Relaxed structures: P6/mmm YSi2(10-11) on Pm-3m LuMg(100)

5 cells of YSi2(10-11) on 8 of LuMg(100), with [10-1-2] along [01-1]; the film is strained by +3.2% and −1.2% in the plane and −0.8% along its normal. The learned potential PET-MAD placed the film on the substrate, for up to three pairs of terminations. DFT then relaxed up to 6 Å on each side of the interface, with the rest of the substrate held and the rest of the film rigid, and the same atoms of each slab alone.

The interface (32 Lu, 32 Mg, 50 Si and 25 Y atoms), relaxed in r2SCAN+rVV10:
139
Lattice="-7.4193 7.4193 0 -3.7097 -11.129 0 0 0 40.32" pbc="T T F"
Mg -5.564 -5.568 6.84
Mg -9.274 -1.859 6.84
Mg -5.564 -1.859 6.84
Mg -1.854 -1.859 6.84
Mg -9.274 1.851 6.84
Mg -5.564 1.851 6.84
Mg -1.854 1.851 6.84
Mg -5.564 5.561 6.84
Lu -3.709 -7.42 8.74
Lu -7.418 -3.711 8.74
Lu -3.709 -3.711 8.74
Lu -7.418 -0.001 8.74
Lu -3.708 -0.001 8.74
Lu -7.418 3.709 8.74
Lu -3.709 3.709 8.74
Lu -7.418 7.418 8.74
Mg -5.563 -5.567 10.589
Mg -9.272 -1.857 10.589
Mg -5.563 -1.857 10.589
Mg -1.853 -1.857 10.589
Mg -9.272 1.853 10.589
Mg -5.563 1.853 10.589
Mg -1.853 1.853 10.589
Mg -5.563 5.562 10.589
Lu -3.71 -7.419 12.405
Lu -7.419 -3.71 12.405
Lu -3.71 -3.71 12.405
Lu -7.419 0 12.405
Lu -3.71 0 12.405
Lu 0 0 12.405
Lu -7.419 3.71 12.405
Lu -3.71 3.71 12.405
Mg -5.565 -5.564 14.259
Mg -1.855 -5.564 14.259
Mg -9.274 -1.855 14.259
Mg -5.565 -1.855 14.259
Mg -1.855 -1.855 14.259
Mg -5.565 1.855 14.259
Mg -1.855 1.855 14.259
Mg -5.565 5.565 14.259
Lu -3.679 -7.44 16.102
Lu -7.4 -3.739 16.093
Lu -7.392 0.026 16.064
Lu -3.716 0 16.07
Lu -7.421 3.714 16.07
Lu -3.741 3.692 16.053
Lu -11.117 -3.676 16.151
Lu -3.751 -3.729 16.157
Mg -1.866 -1.856 17.783
Mg -5.619 -5.726 17.942
Mg -9.116 -1.816 17.942
Mg -9.216 1.815 17.93
Mg -5.573 1.869 17.925
Mg -5.521 5.511 17.927
Mg -5.638 -9.175 17.97
Mg -5.663 -1.792 17.973
Lu -3.604 -0.112 19.585
Lu -11.12 -3.714 19.749
Lu -7.553 3.842 19.708
Lu -3.587 -7.505 19.784
Lu -7.346 -3.828 19.773
Lu -3.718 -3.738 19.762
Lu -7.378 0.297 20.236
Lu -4.007 3.681 20.235
Si -5.551 -1.765 20.789
Si -1.954 1.845 20.783
Si -1.821 -1.896 21.088
Si -6.444 2.756 22.051
Si -7.171 -5.202 22.19
Si -9.629 -0.25 22.203
Si -3.733 -9.772 22.369
Si -5.05 -3.697 22.39
Y -2.11 -4.522 22.663
Y -4.342 0.648 22.745
Y -6.62 5.827 22.667
Y -5.126 -7.244 22.8
Y -7.582 -2.284 22.801
Si -7.538 0.794 23.017
Si -4.49 3.849 23.022
Si -2.171 -1.533 23.395
Si -4.21 -5.226 24.73
Si -9.595 -3.195 24.719
Si -6.484 -0.292 24.808
Si -3.401 2.785 24.81
Y -7.363 -5.288 25.245
Y -4.411 -2.32 25.215
Y -9.543 -0.052 25.244
Y -1.377 0.707 25.218
Y -6.555 2.852 25.194
Si -5.139 -7.265 25.639
Si -2.141 -4.261 25.569
Si -7.55 -2.265 25.639
Si -4.514 0.815 25.628
Si -6.855 5.877 25.574
Si -4.154 -8.432 27.37
Si -6.379 -3.238 27.37
Si -3.412 -0.271 27.37
Si -8.605 1.955 27.37
Si -5.637 4.923 27.37
Y -4.26 -5.358 27.795
Y -9.454 -3.132 27.795
Y -1.292 -2.39 27.795
Y -6.486 -0.164 27.795
Y -3.518 2.803 27.795
Si -7.331 -5.254 28.219
Si -4.363 -2.286 28.219
Si -9.556 -0.06 28.219
Si -1.395 0.682 28.219
Si -6.589 2.907 28.219
Si -6.221 -6.355 29.97
Si -3.254 -3.388 29.97
Si -8.447 -1.162 29.97
Si -0.286 -0.42 29.97
Si -5.479 1.806 29.97
Y -4.119 -8.461 30.379
Y -6.344 -3.268 30.379
Y -3.377 -0.3 30.379
Y -8.57 1.926 30.379
Y -5.602 4.894 30.379
Si -4.198 -5.412 30.79
Si -9.391 -3.186 30.79
Si -1.23 -2.444 30.79
Si -6.424 -0.219 30.79
Si -3.456 2.749 30.79
Si -3.214 -6.39 32.727
Si -8.408 -4.164 32.727
Si -5.44 -1.197 32.727
Si -2.472 1.771 32.727
Si -7.666 3.997 32.727
Y -6.278 -6.299 32.868
Y -3.311 -3.331 32.868
Y -8.504 -1.106 32.868
Y -0.343 -0.364 32.868
Y -5.536 1.862 32.868
Si -4.108 -8.46 33.539
Si -6.334 -3.266 33.539
Si -3.366 -0.299 33.539
Si -8.56 1.927 33.539
Si -5.592 4.895 33.539

The strained slab of P6/mmm YSi2(10-11) alone (50 Si and 25 Y atoms), relaxed in r2SCAN+rVV10:
75
Lattice="-7.4193 7.4193 0 -3.7097 -11.129 0 0 0 25.6" pbc="T T F"
Si -7.346 -5.297 7.131
Si -4.378 -2.329 7.131
Si -9.572 -0.104 7.13
Si -1.41 0.639 7.13
Si -6.604 2.864 7.131
Y -5.17 -7.481 7.745
Y -2.202 -4.513 7.745
Y -7.396 -2.288 7.745
Y -4.428 0.68 7.745
Y -6.653 5.874 7.745
Si -5.229 -4.455 7.813
Si -10.423 -2.23 7.813
Si -2.262 -1.487 7.813
Si -7.456 0.738 7.813
Si -4.488 3.706 7.813
Si -4.27 -5.399 9.807
Si -9.463 -3.174 9.808
Si -1.302 -2.432 9.808
Si -6.496 -0.206 9.808
Si -3.528 2.762 9.808
Y -7.332 -5.318 10.233
Y -4.364 -2.35 10.233
Y -9.558 -0.124 10.233
Y -1.397 0.618 10.233
Y -6.59 2.844 10.233
Si -5.204 -7.439 10.596
Si -2.236 -4.471 10.596
Si -7.429 -2.246 10.596
Si -4.462 0.722 10.596
Si -6.687 5.916 10.596
Si -4.137 -8.48 12.379
Si -6.363 -3.286 12.379
Si -3.396 -0.319 12.379
Si -8.589 1.907 12.379
Si -5.621 4.875 12.379
Y -4.244 -5.406 12.803
Y -9.437 -3.18 12.803
Y -1.276 -2.438 12.803
Y -6.47 -0.212 12.803
Y -3.502 2.755 12.803
Si -7.315 -5.302 13.228
Si -4.347 -2.334 13.228
Si -9.54 -0.108 13.228
Si -1.379 0.634 13.228
Si -6.573 2.859 13.228
Si -6.205 -6.403 14.978
Si -3.238 -3.435 14.978
Si -8.431 -1.21 14.978
Si -0.27 -0.468 14.978
Si -5.463 1.758 14.978
Y -4.103 -8.509 15.387
Y -6.328 -3.316 15.387
Y -3.361 -0.348 15.387
Y -8.554 1.878 15.387
Y -5.586 4.846 15.387
Si -4.182 -5.46 15.798
Si -9.375 -3.234 15.798
Si -1.214 -2.492 15.798
Si -6.408 -0.266 15.798
Si -3.44 2.701 15.798
Si -3.198 -6.438 17.735
Si -8.392 -4.212 17.735
Si -5.424 -1.245 17.735
Si -2.456 1.723 17.735
Si -7.65 3.949 17.735
Y -6.262 -6.347 17.877
Y -3.294 -3.379 17.877
Y -8.488 -1.154 17.877
Y -0.327 -0.412 17.877
Y -5.52 1.814 17.877
Si -4.092 -8.508 18.547
Si -6.318 -3.314 18.547
Si -3.35 -0.347 18.547
Si -8.544 1.879 18.547
Si -5.576 4.847 18.547

The interface (32 Lu, 32 Mg, 50 Si and 25 Y atoms), relaxed in r2SCAN+rVV10:
139
Lattice="-7.4193 7.4193 0 -3.7097 -11.129 0 0 0 40.32" pbc="T T F"
Lu -7.416 -7.416 6.987
Lu -3.706 -7.417 6.987
Lu -11.126 -3.707 6.987
Lu -7.416 -3.707 6.987
Lu -3.706 -3.707 6.987
Lu -7.416 0.003 6.987
Lu -3.706 0.003 6.987
Lu -7.416 3.712 6.987
Mg -5.562 -9.271 8.811
Mg -9.272 -5.561 8.811
Mg -5.562 -5.561 8.811
Mg -9.272 -1.852 8.811
Mg -5.562 -1.852 8.811
Mg -1.853 -1.852 8.811
Mg -9.272 1.858 8.811
Mg -5.562 1.858 8.811
Lu -3.712 -7.417 10.637
Lu -7.422 -3.708 10.637
Lu -3.712 -3.708 10.637
Lu -7.422 0.002 10.637
Lu -3.712 0.002 10.637
Lu -0.003 0.002 10.637
Lu -7.422 3.712 10.637
Lu -3.712 3.712 10.637
Mg -5.565 -5.564 12.463
Mg -1.855 -5.564 12.463
Mg -9.274 -1.855 12.463
Mg -5.565 -1.855 12.463
Mg -1.855 -1.855 12.463
Mg -5.565 1.855 12.463
Mg -1.855 1.855 12.463
Mg -5.565 5.565 12.463
Lu -3.71 -7.419 14.317
Lu -7.419 -3.71 14.317
Lu -3.71 -3.71 14.317
Lu -7.419 0 14.317
Lu -3.71 0 14.317
Lu 0 0 14.317
Lu -7.419 3.71 14.317
Lu -3.71 3.71 14.317
Mg -5.535 -9.3 16.106
Mg -5.604 -5.574 16.123
Mg -9.255 -1.801 16.134
Mg -1.804 -1.777 16.122
Mg -9.203 1.781 16.103
Mg -5.593 -1.772 16.191
Mg -5.632 1.774 16.166
Mg -5.586 5.55 16.154
Lu -3.616 -3.713 17.714
Lu -3.727 -7.347 17.893
Lu -7.425 -3.705 17.922
Lu -3.716 3.59 17.877
Lu -11.094 -3.628 17.989
Lu -7.469 3.671 17.976
Lu -3.669 0.039 18.07
Lu -7.514 -0.02 18.255
Mg -5.309 -2.132 19.768
Mg -5.501 5.444 19.779
Mg -5.495 -9.012 19.878
Mg -5.589 -5.524 19.893
Mg -2.238 -5.353 19.932
Mg -1.721 -1.848 19.92
Mg -5.584 1.826 20.057
Mg -9.433 -1.789 20.168
Si -7.422 -3.614 20.663
Si -8.357 0.579 21.655
Si -3.541 -1.69 21.901
Si -4.095 -9.87 21.963
Si -5.427 3.765 21.978
Y -4.076 -6.794 22.512
Si -7.029 -6.428 22.625
Y -9.397 -4.404 22.643
Si -4.406 -3.819 22.593
Y -6.461 -1.492 22.582
Y -3.415 1.431 22.574
Y -8.557 3.67 22.551
Si -1.391 -0.792 22.692
Si -6.418 1.641 22.759
Si -9.475 -1.321 22.885
Si -3.224 -4.643 24.539
Si -6.193 -7.589 24.556
Si -8.383 -2.443 24.632
Si -5.432 0.585 24.624
Si -7.721 5.757 24.624
Y -3.358 -1.593 25.033
Y -8.482 0.675 25.033
Y -4.062 -9.732 25.071
Y -6.284 -4.54 25.05
Y -5.528 3.651 25.054
Si -4.183 -6.637 25.416
Si -1.227 -3.676 25.436
Si -6.393 -1.424 25.446
Si -3.418 1.53 25.428
Si -9.411 -4.421 25.478
Si -3.101 -7.686 27.196
Si -8.294 -5.46 27.196
Si -5.327 -2.492 27.196
Si -2.359 0.475 27.196
Si -7.553 2.701 27.196
Y -6.175 -7.58 27.621
Y -3.207 -4.612 27.621
Y -8.401 -2.386 27.621
Y -5.433 0.582 27.621
Y -7.659 5.775 27.621
Si -4.052 -9.701 28.045
Si -6.278 -4.508 28.045
Si -3.31 -1.54 28.045
Si -8.504 0.686 28.045
Si -5.536 3.653 28.045
Si -5.169 -5.609 29.796
Si -10.362 -3.383 29.796
Si -2.201 -2.641 29.796
Si -7.395 -0.416 29.796
Si -4.427 2.552 29.796
Y -3.066 -7.715 30.205
Y -8.259 -5.489 30.205
Y -5.292 -2.522 30.205
Y -2.324 0.446 30.205
Y -7.518 2.672 30.205
Si -6.113 -7.634 30.616
Si -3.145 -4.666 30.616
Si -8.339 -2.44 30.616
Si -5.371 0.528 30.616
Si -7.597 5.721 30.616
Si -5.129 -8.612 32.553
Si -2.162 -5.644 32.553
Si -7.355 -3.418 32.553
Si -4.387 -0.451 32.553
Si -6.613 4.743 32.553
Y -5.226 -5.553 32.694
Y -10.419 -3.327 32.694
Y -2.258 -2.585 32.694
Y -7.451 -0.359 32.694
Y -4.484 2.608 32.694
Si -3.056 -7.714 33.365
Si -8.249 -5.488 33.365
Si -5.282 -2.52 33.365
Si -2.314 0.447 33.365
Si -7.507 2.673 33.365
